Relaxed point defects in ZnAlSbTe (R3m)

Each is one defect in a periodic cell, named by the atoms that it adds and removes. Nearby atoms may have rearranged, and its site needn't be the most stable one. Unless it was free, the lattice is the bulk crystal's, which may come from another functional.

Cl in place of one Te atom (Al12ClSb12Te11Zn12, atomic moments summing to 0.5 μB), loosely relaxed in r2SCAN+rVV10:
48
Lattice="-8.6607 2.5001 -7.0657 -2.1652 -8.7504 -7.0657 -10.8258 1.2501 7.0657" pbc="T T T"
Sb -10.802 -6.2 -11.427
Al -10.811 -3.714 -10.529
Te -4.421 -7.408 -8.032
Te -15.076 -3.729 -8.003
Te -6.576 -3.665 -8.025
Te -8.63 0.32 -7.966
Te -10.821 -3.647 -7.896
Zn -17.109 -5.109 -7.094
Zn -8.684 -4.999 -7.08
Zn -4.427 -4.905 -7.102
Zn -6.611 -1.16 -7.068
Zn -12.938 -5.001 -6.995
Zn -10.744 -1.083 -7.045
Sb -17.34 -4.962 -4.511
Sb -8.594 -4.965 -4.476
Sb -4.288 -4.996 -4.483
Sb -15.126 -1.261 -4.504
Sb -6.498 -1.247 -4.456
Sb -12.967 2.503 -4.468
Sb -12.912 -5.039 -4.376
Sb -19.506 -1.228 -4.404
Sb -10.777 -1.231 -4.442
Al -10.686 -6.297 -3.614
Al -15.158 -6.221 -3.626
Al -6.446 -6.247 -3.61
Al -17.305 -2.466 -3.62
Al -12.956 -2.499 -3.63
Al -4.32 -2.493 -3.607
Al -15.122 1.232 -3.615
Al -6.471 1.244 -3.587
Al -10.813 1.26 -3.575
Al -8.635 -2.49 -3.5
Cl -10.406 -6.424 -1.334
Te -13.045 -2.494 -0.972
Te -15.161 1.195 -0.953
Te -8.837 -2.641 -0.881
Te -4.334 -2.488 -0.945
Te -6.523 1.238 -0.928
Te -10.8 1.266 -0.914
Zn -6.574 -3.683 -0.053
Zn -8.673 -0.135 -0.05
Zn -12.958 -0.006 0.002
Zn -4.357 -0.005 -0.009
Zn -12.96 -6.951 0.144
Zn -11.694 -4.432 0.277
Sb -12.986 0.019 2.599
Sb -8.622 -0.024 2.568
Al -10.808 -1.183 3.501

Cl in place of one Te atom (Al25ClSb25Te24Zn25, charge +1), relaxed in r2SCAN+rVV10:
100
Lattice="-10.8258 -6.2503 7.0657 0 12.5006 7.0657 -10.8258 6.2503 -7.0657" pbc="T T T"
Zn -10.831 6.248 -7.059
Sb -10.826 6.25 -4.457
Al -12.988 5.002 -3.584
Al -8.663 5.004 -3.582
Al -10.824 8.746 -3.582
Te -19.49 1.248 -0.93
Te -15.158 1.249 -0.934
Te -2.168 1.249 -0.935
Te -10.828 1.275 -0.912
Te -6.496 1.251 -0.933
Te -17.323 5 -0.933
Te -12.993 5 -0.923
Te -8.66 5.001 -0.921
Te -4.331 4.997 -0.932
Te -15.141 8.742 -0.917
Te -6.509 8.744 -0.917
Te -10.826 8.753 -0.921
Te -12.99 12.501 -0.932
Te -8.663 12.503 -0.932
Te -10.828 16.25 -0.935
Zn -17.32 0.002 0.004
Zn -12.991 0.012 -0.002
Zn -8.664 0.019 0.001
Zn -4.336 0.003 0.005
Zn -15.157 3.749 -0.003
Zn -2.171 3.748 0.005
Zn -19.485 3.75 0.003
Zn -10.827 3.782 0.037
Zn -6.498 3.75 0.002
Zn -17.31 7.493 -0.001
Zn -12.969 7.486 0.028
Zn -8.681 7.49 0.027
Zn -4.348 7.487 0.002
Zn -15.141 11.242 0.001
Zn -10.826 11.25 0.003
Zn -6.514 11.243 0.001
Zn -12.991 14.996 0.006
Zn -8.665 14.997 0.007
Sb -17.328 0 2.607
Sb -12.992 -0.007 2.6
Sb -8.66 -0.004 2.602
Sb -4.323 0 2.608
Sb -19.489 3.743 2.606
Sb -15.169 3.741 2.601
Sb -6.482 3.743 2.606
Sb -2.16 3.741 2.608
Sb -17.327 7.502 2.601
Sb -12.964 7.487 2.643
Sb -8.677 7.492 2.639
Sb -4.321 7.501 2.603
Sb -15.161 11.255 2.602
Sb -10.824 11.265 2.608
Sb -6.488 11.258 2.603
Sb -12.987 15.006 2.608
Sb -8.665 15.008 2.609
Sb -10.825 3.792 2.654
Al -12.994 2.502 3.437
Al -8.659 2.504 3.442
Al -15.155 6.245 3.436
Al -6.491 6.248 3.442
Al -12.989 10.004 3.443
Al -8.658 10.007 3.444
Al -10.826 -1.25 3.461
Al -15.163 -1.24 3.476
Al -6.49 -1.239 3.476
Al -17.332 2.494 3.484
Al -4.319 2.493 3.485
Al -19.48 6.238 3.476
Al -2.169 6.236 3.477
Al -17.319 9.998 3.466
Al -4.335 9.997 3.472
Al -15.145 13.753 3.475
Al -10.826 13.765 3.488
Al -6.508 13.755 3.476
Al -10.817 6.268 3.606
Cl -10.794 6.305 5.903
Te -10.828 -1.261 6.122
Te -12.984 2.467 6.105
Te -8.673 2.478 6.108
Te -15.18 6.276 6.104
Te -6.475 6.278 6.107
Te -17.331 10.005 6.125
Te -13.014 10.003 6.109
Te -8.632 10.008 6.108
Te -4.324 10.006 6.129
Zn -10.827 1.224 7.079
Zn -13.267 4.842 7.144
Zn -8.428 4.874 7.125
Zn -15.176 8.764 7.079
Zn -6.479 8.765 7.085
Zn -10.821 8.985 7.113
Sb -10.825 1.228 9.675
Sb -12.972 5.009 9.69
Sb -8.681 5.012 9.683
Sb -10.825 8.722 9.676
Sb -15.171 8.76 9.674
Sb -6.483 8.759 9.679
Al -10.825 3.717 10.542
Al -13.016 7.516 10.542
Al -8.638 7.514 10.547

Cl in place of one Te atom (Al25ClSb25Te24Zn25, charge -1), relaxed in r2SCAN+rVV10:
100
Lattice="-10.8258 -6.2503 7.0657 0 12.5006 7.0657 -10.8258 6.2503 -7.0657" pbc="T T T"
Sb -10.825 6.275 -4.421
Al -12.994 5.023 -3.56
Al -8.651 5.019 -3.573
Al -10.829 8.778 -3.556
Te -10.807 1.238 -0.922
Te -6.534 1.238 -0.912
Te -19.522 1.29 -0.921
Te -15.178 1.302 -0.916
Te -17.335 5 -0.912
Te -12.981 5.017 -0.9
Te -8.644 5.01 -0.914
Te -4.332 5.073 -0.908
Te -15.112 8.738 -0.872
Te -10.819 8.769 -0.898
Te -6.467 8.786 -0.931
Te -12.982 12.537 -0.899
Te -8.695 12.545 -0.92
Te -10.858 16.299 -0.916
Te -2.214 1.3 -0.827
Zn -4.377 0.009 0.043
Zn -0.028 0.043 0.04
Zn -17.351 0.06 0.021
Zn -13.01 0.086 0.049
Zn -10.811 3.73 -0.017
Zn -6.472 3.75 0.02
Zn -15.159 3.784 0.034
Zn -17.306 7.491 0.017
Zn -8.618 7.525 -0.025
Zn -15.121 11.252 0.022
Zn -10.827 11.281 0.04
Zn -6.554 11.275 0.037
Zn -8.702 15.044 0.023
Zn -2.193 3.808 0.052
Zn -12.936 7.49 0.132
Sb -17.311 0.022 2.627
Sb -8.659 -0.018 2.588
Sb -10.827 3.701 2.575
Sb -19.49 3.774 2.631
Sb -15.138 3.786 2.635
Sb -6.477 3.75 2.63
Sb -17.311 7.535 2.617
Sb -4.302 7.535 2.602
Sb -8.6 7.552 2.563
Sb -10.813 11.245 2.641
Sb -15.154 11.254 2.623
Sb -6.521 11.266 2.644
Sb -12.979 15.022 2.635
Sb -8.651 15.017 2.626
Sb -4.345 0.008 2.651
Sb -12.998 0.056 2.653
Sb -2.167 3.786 2.66
Sb -12.899 7.474 2.762
Al -8.649 2.481 3.448
Al -10.658 6.175 3.446
Al -6.463 6.268 3.448
Al -6.511 -1.262 3.493
Al -15.145 -1.242 3.496
Al -10.839 -1.209 3.516
Al -17.309 2.532 3.482
Al -4.316 2.506 3.526
Al -19.483 6.283 3.482
Al -15.151 6.284 3.524
Al -2.15 6.295 3.506
Al -17.365 10.05 3.456
Al -12.988 10.016 3.532
Al -4.353 10.025 3.515
Al -15.15 13.762 3.487
Al -10.817 13.751 3.49
Al -6.471 13.773 3.492
Al -12.992 2.534 3.59
Al -8.653 10.009 3.588
Cl -10.226 5.945 5.641
Te -8.652 2.422 6.115
Te -6.418 6.28 6.115
Te -17.407 10.08 6.124
Te -10.858 -1.184 6.178
Te -12.956 2.799 6.208
Te -15.278 6.318 6.16
Te -8.866 9.832 6.201
Te -4.384 10.011 6.176
Te -13.081 10.12 6.167
Zn -15.04 1.383 7.05
Zn -8.44 4.869 7.026
Zn -15.242 8.832 7.044
Zn -8.684 12.332 7.033
Zn -8.702 -2.461 7.09
Zn -10.946 1.336 7.066
Zn -6.6 8.793 7.061
Zn -2.195 8.796 7.093
Zn -12.863 6.087 7.326
Zn -11.67 8.141 7.319
Sb -8.715 5.047 9.615
Sb -10.817 1.288 9.68
Sb -13.033 5.024 9.736
Sb -6.497 8.742 9.676
Sb -15.128 8.762 9.679
Sb -10.845 8.806 9.738
Al -10.865 3.787 10.545
Al -8.688 7.542 10.54
Al -12.972 7.513 10.658

Cl in place of one Te atom (Al12ClSb12Te11Zn12, charge +1), relaxed in HSE06:
48
Lattice="-8.6607 2.5001 -7.0657 -2.1652 -8.7504 -7.0657 -10.8258 1.2501 7.0657" pbc="T T T"
Sb -10.812 -6.244 -11.502
Al -10.842 -3.74 -10.667
Te -4.356 -7.479 -8.043
Te -10.822 -3.758 -8.015
Te -6.521 -3.768 -8.003
Te -15.122 -3.738 -8.009
Te -8.651 -0.04 -8.045
Zn -4.352 -4.996 -7.058
Zn -10.84 -1.267 -7.071
Zn -6.499 -1.277 -7.056
Zn -15.15 -1.247 -7.053
Zn -17.096 -5.133 -7
Zn -12.959 -5.025 -7.037
Zn -8.693 -5.021 -7.026
Zn -8.94 2.335 -6.99
Sb -4.338 -4.996 -4.455
Sb -6.492 -1.26 -4.454
Sb -10.815 -1.243 -4.461
Sb -12.977 2.504 -4.462
Sb -17.339 -4.991 -4.437
Sb -12.964 -5.008 -4.417
Sb -8.676 -5.009 -4.402
Sb -19.487 -1.274 -4.45
Sb -15.155 -1.246 -4.449
Al -15.145 -6.253 -3.634
Al -6.49 -6.253 -3.605
Al -17.306 -2.489 -3.589
Al -12.979 -2.491 -3.627
Al -8.658 -2.494 -3.602
Al -4.325 -2.5 -3.6
Al -6.495 1.227 -3.598
Al -15.143 1.261 -3.626
Al -10.821 1.25 -3.599
Al -10.817 -6.237 -3.473
Cl -10.789 -6.202 -1.183
Te -13.017 -2.51 -0.974
Te -4.327 -2.504 -0.951
Te -15.17 1.223 -0.972
Te -8.635 -2.481 -0.943
Te -10.825 1.247 -0.946
Te -6.498 1.251 -0.946
Zn -10.826 -3.534 0.044
Zn -12.987 -0.007 -0.011
Zn -8.664 0.037 0.035
Zn -4.348 -0.012 -0.006
Sb -12.996 -0.005 2.596
Sb -8.655 0.034 2.656
Al -10.821 -1.244 3.428

Cl in place of one Te atom (Al12ClSb12Te11Zn12, atomic moments summing to 0.4 μB), loosely relaxed in HSE06:
48
Lattice="-8.6607 2.5001 -7.0657 -2.1652 -8.7504 -7.0657 -10.8258 1.2501 7.0657" pbc="T T T"
Sb -10.821 -6.248 -11.461
Al -10.833 -3.732 -10.652
Te -4.285 -7.505 -8.029
Te -15.223 -3.753 -8.049
Te -10.845 -3.737 -8.011
Te -6.486 -3.749 -8.039
Te -8.638 0.039 -8.027
Zn -13.035 -4.999 -7.082
Zn -8.669 -5.008 -7.126
Zn -10.82 -1.231 -7.079
Zn -17.306 -5.04 -7.005
Zn -8.697 2.481 -6.976
Sb -12.94 -5.03 -4.48
Sb -8.667 -5.007 -4.531
Sb -4.331 -5 -4.471
Sb -6.495 -1.253 -4.472
Sb -15.134 -1.241 -4.478
Sb -10.82 -1.248 -4.469
Sb -12.986 2.502 -4.471
Sb -17.314 -5.002 -4.417
Sb -19.482 -1.243 -4.412
Al -15.111 -6.243 -3.627
Al -6.515 -6.234 -3.647
Al -17.288 -2.483 -3.616
Al -12.979 -2.528 -3.642
Al -8.655 -2.529 -3.647
Al -4.326 -2.498 -3.618
Al -10.834 1.246 -3.595
Al -6.484 1.232 -3.589
Al -15.173 1.269 -3.644
Al -10.771 -6.227 -3.481
Te -8.693 -2.564 -0.985
Te -12.985 -2.528 -0.974
Te -4.334 -2.508 -0.965
Te -15.174 1.26 -0.977
Te -10.829 1.243 -0.948
Te -6.494 1.223 -0.948
Cl -10.851 -6.258 -0.448
Zn -15.162 -3.756 -0.017
Zn -6.509 -3.763 -0.021
Zn -17.326 -0.01 -0.018
Zn -12.995 -0.008 -0.018
Zn -8.677 -0.047 -0.019
Zn -4.313 -0.012 -0.016
Zn -10.848 -3.726 0.065
Sb -12.99 0 2.594
Sb -8.66 0.051 2.583
Al -10.797 -1.215 3.441

Cl in place of one Te atom (Al12ClSb12Te11Zn12, charge -1), relaxed in HSE06:
48
Lattice="-8.6607 2.5001 -7.0657 -2.1652 -8.7504 -7.0657 -10.8258 1.2501 7.0657" pbc="T T T"
Sb -10.848 -6.24 -11.435
Al -10.767 -3.748 -10.547
Te -4.465 -7.452 -8.027
Te -15.044 -3.756 -8.015
Te -6.559 -3.695 -8.045
Te -10.808 -3.655 -7.909
Te -8.653 0.342 -7.923
Zn -17.113 -5.119 -7.115
Zn -8.669 -5.027 -7.109
Zn -6.669 -1.188 -7.089
Zn -10.724 -1.09 -7.053
Zn -12.901 -5.003 -6.951
Sb -17.346 -4.963 -4.51
Sb -8.569 -4.98 -4.503
Sb -4.259 -5.01 -4.473
Sb -15.133 -1.275 -4.499
Sb -6.501 -1.26 -4.462
Sb -19.499 -1.164 -4.385
Sb -10.794 -1.238 -4.433
Sb -12.985 2.487 -4.45
Sb -12.902 -5.048 -4.323
Al -10.644 -6.339 -3.665
Al -6.423 -6.255 -3.62
Al -15.173 -6.219 -3.596
Al -17.334 -2.454 -3.636
Al -12.963 -2.496 -3.605
Al -4.321 -2.499 -3.612
Al -15.142 1.219 -3.613
Al -6.502 1.246 -3.619
Al -8.641 -2.506 -3.531
Al -10.824 1.251 -3.55
Cl -10.23 -6.533 -1.465
Te -4.343 -2.511 -0.953
Te -13.051 -2.402 -0.972
Te -15.199 1.182 -0.957
Te -6.56 1.207 -0.958
Te -8.846 -2.69 -0.92
Te -10.82 1.263 -0.898
Zn -15.22 -3.682 -0.051
Zn -6.575 -3.715 -0.054
Zn -8.714 -0.188 -0.065
Zn -12.995 0.038 0.033
Zn -4.398 -0.017 -0.007
Zn -12.881 -6.429 0.267
Zn -11.681 -4.354 0.264
Sb -8.649 -0.066 2.556
Sb -12.981 0.022 2.639
Al -10.816 -1.193 3.594
